Relaxed structures from a DFT study of the gas-phase oxidative addition IrCl(CO)2 + HCl → IrHCl2(CO)2

They can include metastable forms and fragments. Learned potentials proposed many of the starting structures.

A free molecule (2 C, 2 Cl, 1 H, 1 Ir and 2 O atoms, singlet), relaxed in ωB97X-D3(BJ):
8
pbc="F F F"
Ir -0.113 -0.415 -0.136
C 1.569 0.23 0.472
O 2.584 0.592 0.822
C -1.184 0.899 0.725
O -1.845 1.669 1.231
Cl -2.089 -1.406 -0.776
Cl 1.05 -2.17 -1.064
H 0.028 0.601 -1.273

The reactants' complex (2 C, 2 Cl, 1 H, 1 Ir and 2 O atoms, singlet), relaxed in ωB97X-D3(BJ):
8
pbc="F F F"
Ir -0.046 -0.037 -0.058
C -1.072 -0.459 1.411
O -1.722 -0.73 2.308
C 1.166 0.88 1.01
O 1.919 1.448 1.656
Cl -1.47 -1.153 -1.548
Cl 1.127 0.382 -2.162
H 0.097 -0.332 -2.618
